Relaxed point defects in VTiC2 (R-3m)

Each is one defect in a periodic cell, named by the atoms that it adds and removes. Nearby atoms may have rearranged, and its site needn't be the most stable one. Unless it was free, the lattice is the bulk crystal's, which may come from another functional.

Cu in place of one Ti atom (C50CuTi24V25), relaxed in r2SCAN:
100
Lattice="-7.4715 -4.3137 4.8949 0 8.6273 4.8949 -7.4715 4.3137 -4.8949" pbc="T T T"
Ti -8.967 3.451 -2.442
Ti -5.976 3.451 -2.442
Ti -7.471 6.04 -2.442
C -11.956 1.725 -1.179
C -8.97 1.72 -1.182
C -5.973 1.72 -1.182
C -2.987 1.725 -1.179
C -10.467 4.313 -1.182
C -7.471 4.314 -1.172
C -4.476 4.313 -1.182
C -8.969 6.908 -1.182
C -5.974 6.908 -1.182
C -7.471 9.491 -1.179
V -11.966 0 0
V -8.971 0 0
V -5.972 0 0
V -2.977 0 0
V 0 0 0
V -10.491 2.57 -0.02
V -7.471 2.604 0.012
V -4.452 2.57 -0.02
V -1.489 2.578 0
V -8.952 5.168 0.012
V -5.991 5.168 0.012
V -2.986 5.172 0
V -7.471 7.8 -0.02
V -4.485 7.769 0
V -5.983 10.363 0
C -8.972 3.447 1.144
C -5.971 3.447 1.144
C -7.471 6.047 1.144
C -13.45 0.862 1.182
C -10.459 0.867 1.177
C -7.471 0.877 1.182
C -4.484 0.867 1.177
C -1.493 0.862 1.182
C -11.95 3.45 1.177
C -2.993 3.45 1.177
C -10.448 6.032 1.182
C -4.495 6.032 1.182
C -8.963 8.624 1.177
C -5.98 8.624 1.177
C -7.471 11.217 1.182
Ti -10.456 -0.855 2.447
Ti -7.471 -0.856 2.443
Ti -4.487 -0.855 2.447
Ti -8.95 1.752 2.447
Ti -5.993 1.752 2.447
Ti -13.44 4.314 2.447
Ti -10.429 4.314 2.447
Cu -7.471 4.314 2.447
Ti -4.514 4.314 2.447
Ti -1.503 4.314 2.447
Ti -11.949 6.898 2.443
Ti -8.95 6.875 2.447
Ti -5.993 6.875 2.447
Ti -2.994 6.898 2.443
Ti -10.456 9.483 2.447
Ti -4.487 9.483 2.447
Ti -11.949 1.729 2.452
Ti -2.994 1.729 2.452
Ti -7.471 9.483 2.452
C -7.471 -2.59 3.713
C -8.963 0.003 3.718
C -5.98 0.003 3.718
C -10.448 2.595 3.713
C -4.495 2.595 3.713
C -11.95 5.178 3.718
C -2.993 5.178 3.718
C -13.45 7.766 3.713
C -10.459 7.76 3.718
C -7.471 7.751 3.713
C -4.484 7.76 3.718
C -1.493 7.766 3.713
C -7.471 2.581 3.751
C -8.972 5.18 3.751
C -5.971 5.18 3.751
V -5.983 -1.735 4.895
V -7.471 0.827 4.915
V -4.485 0.858 4.895
V -8.952 3.459 4.883
V -5.991 3.459 4.883
V -2.986 3.455 4.895
V -7.471 6.023 4.883
V -1.489 6.049 4.895
V -10.491 6.057 4.915
V -4.452 6.057 4.915
C -7.471 -0.864 6.074
C -8.969 1.719 6.077
C -5.974 1.719 6.077
C -10.467 4.315 6.077
C -7.471 4.314 6.067
C -4.476 4.315 6.077
C -11.956 6.903 6.074
C -8.97 6.907 6.077
C -5.973 6.907 6.077
C -2.987 6.903 6.074
Ti -7.471 2.587 7.337
Ti -8.967 5.177 7.337
Ti -5.976 5.177 7.337

Cu in place of one V atom (C50CuTi25V24), relaxed in r2SCAN:
100
Lattice="-7.4715 -4.3137 4.8949 0 8.6273 4.8949 -7.4715 4.3137 -4.8949" pbc="T T T"
Cu -7.47 4.314 -4.894
Ti -8.961 3.454 -2.462
Ti -5.977 3.454 -2.462
Ti -7.469 6.038 -2.462
C -11.954 1.725 -1.177
C -8.963 1.726 -1.179
C -5.975 1.726 -1.179
C -2.984 1.725 -1.177
C -10.458 4.315 -1.179
C -7.469 4.315 -1.197
C -4.48 4.316 -1.179
C -8.964 6.904 -1.179
C -5.974 6.904 -1.179
C -7.469 9.494 -1.177
V -11.968 0.001 0.001
V -8.977 0.001 0.001
V -5.961 0.002 0.001
V -2.97 0.001 0.001
V -13.454 2.576 0.001
V -10.459 2.589 0.003
V -7.469 2.59 -0.009
V -4.479 2.589 0.004
V -11.959 5.166 0.001
V -8.963 5.178 -0.009
V -5.975 5.178 -0.009
V -10.451 7.777 0.001
V -7.469 7.768 0.004
V -8.956 10.368 0.001
C -13.397 0.892 1.188
C -10.45 0.87 1.182
C -7.469 0.867 1.179
C -4.488 0.87 1.182
C -1.541 0.893 1.188
C -11.943 3.456 1.182
C -8.959 3.455 1.174
C -5.979 3.455 1.174
C -2.995 3.456 1.182
C -10.455 6.039 1.179
C -7.469 6.036 1.174
C -4.483 6.039 1.179
C -8.962 8.619 1.182
C -5.976 8.619 1.182
C -7.469 11.16 1.188
Ti -10.456 -0.858 2.448
Ti -4.482 -0.858 2.448
Ti -7.469 -0.831 2.433
Ti -8.958 1.737 2.448
Ti -5.98 1.737 2.449
Ti -13.442 4.315 2.448
Ti -10.446 4.315 2.448
Ti -7.469 4.315 2.449
Ti -4.492 4.315 2.448
Ti -1.496 4.315 2.448
Ti -11.925 6.888 2.433
Ti -8.958 6.893 2.449
Ti -5.98 6.893 2.448
Ti -3.013 6.888 2.432
Ti -10.456 9.488 2.448
Ti -4.482 9.488 2.448
Ti -11.925 1.742 2.464
Ti -3.013 1.742 2.464
Ti -7.469 9.461 2.464
C -7.469 -2.53 3.709
C -8.962 0.011 3.714
C -5.976 0.011 3.714
C -10.455 2.591 3.718
C -7.469 2.595 3.723
C -4.483 2.591 3.718
C -11.943 5.174 3.714
C -8.959 5.175 3.722
C -5.979 5.175 3.722
C -2.995 5.174 3.714
C -13.397 7.738 3.709
C -1.541 7.738 3.709
C -10.45 7.76 3.714
C -7.469 7.763 3.718
C -4.488 7.76 3.714
V -8.956 -1.738 4.896
V -10.451 0.852 4.896
V -7.469 0.863 4.893
V -11.959 3.464 4.896
V -8.963 3.453 4.906
V -5.975 3.453 4.906
V -10.459 6.041 4.893
V -7.469 6.04 4.906
V -4.479 6.041 4.893
V -13.455 6.054 4.896
C -7.469 -0.864 6.074
C -8.964 1.726 6.076
C -5.974 1.727 6.076
C -10.458 4.315 6.076
C -7.469 4.315 6.094
C -4.48 4.315 6.076
C -11.954 6.905 6.074
C -8.963 6.904 6.076
C -5.975 6.904 6.076
C -2.984 6.905 6.074
Ti -7.469 2.592 7.359
Ti -8.961 5.177 7.359
Ti -5.977 5.177 7.359

Cu in place of one C atom (C49CuTi25V25), relaxed in r2SCAN:
100
Lattice="-7.4715 -4.3137 4.8949 0 8.6273 4.8949 -7.4715 4.3137 -4.8949" pbc="T T T"
Ti -9.062 3.396 -2.58
Ti -5.876 3.395 -2.581
Ti -7.469 6.154 -2.58
C -11.956 1.725 -1.181
C -8.953 1.725 -1.18
C -5.985 1.725 -1.18
C -2.982 1.725 -1.181
C -10.454 4.325 -1.18
C -4.484 4.325 -1.18
C -8.97 6.895 -1.18
C -5.968 6.895 -1.18
C -7.469 9.496 -1.181
Cu -7.469 4.315 -1.041
V -11.943 0.038 -0.016
V -2.995 0.038 -0.016
V -13.41 2.579 -0.016
V -10.402 2.622 -0.003
V -4.536 2.622 -0.003
V -1.528 2.579 -0.016
V -7.469 7.702 -0.003
V -8.936 10.328 -0.016
V -6.002 10.328 -0.016
V -7.469 2.342 0.107
V -9.178 5.302 0.107
V -5.76 5.302 0.107
C -7.469 0.822 1.209
C -13.439 0.868 1.168
C -10.458 0.861 1.177
C -4.48 0.861 1.177
C -1.499 0.868 1.168
C -11.954 3.454 1.177
C -8.966 3.451 1.167
C -5.972 3.451 1.167
C -2.984 3.454 1.177
C -7.469 6.043 1.167
C -10.494 6.062 1.209
C -4.444 6.062 1.209
C -8.966 8.63 1.177
C -5.972 8.63 1.177
C -7.469 11.208 1.168
Ti -7.469 4.315 2.385
Ti -10.442 -0.861 2.461
Ti -7.469 -0.875 2.461
Ti -4.496 -0.861 2.461
Ti -11.958 1.723 2.452
Ti -8.976 1.725 2.477
Ti -5.962 1.725 2.477
Ti -2.98 1.723 2.452
Ti -13.438 4.329 2.461
Ti -10.466 4.305 2.477
Ti -4.472 4.305 2.477
Ti -1.5 4.329 2.461
Ti -11.963 6.91 2.461
Ti -8.959 6.915 2.477
Ti -5.979 6.915 2.477
Ti -2.975 6.91 2.461
Ti -10.465 9.478 2.461
Ti -7.469 9.499 2.452
Ti -4.472 9.478 2.461
C -7.469 -2.598 3.71
C -8.963 -0.001 3.717
C -5.975 -0.001 3.717
C -10.443 2.598 3.713
C -7.469 2.599 3.723
C -4.495 2.598 3.713
C -11.953 5.179 3.717
C -8.955 5.173 3.723
C -5.983 5.173 3.723
C -2.985 5.179 3.717
C -7.469 7.749 3.713
C -13.455 7.771 3.71
C -10.46 7.767 3.717
C -4.478 7.767 3.717
C -1.482 7.771 3.71
V -7.469 0.839 4.905
V -10.405 0.857 4.89
V -4.533 0.857 4.89
V -11.932 3.501 4.89
V -8.955 3.457 4.89
V -5.983 3.457 4.89
V -3.006 3.501 4.89
V -7.469 6.031 4.89
V -10.48 6.053 4.905
V -4.458 6.053 4.905
V -8.996 8.587 4.89
V -5.942 8.587 4.89
C -7.469 -0.841 6.064
C -8.958 1.727 6.075
C -5.979 1.727 6.075
C -10.455 4.319 6.075
C -7.469 4.315 6.069
C -4.483 4.319 6.075
C -11.935 6.893 6.064
C -8.966 6.899 6.075
C -5.972 6.899 6.075
C -3.003 6.893 6.064
Ti -7.469 2.591 7.323
Ti -8.962 5.177 7.323
Ti -5.976 5.177 7.323
V -7.469 4.315 9.781
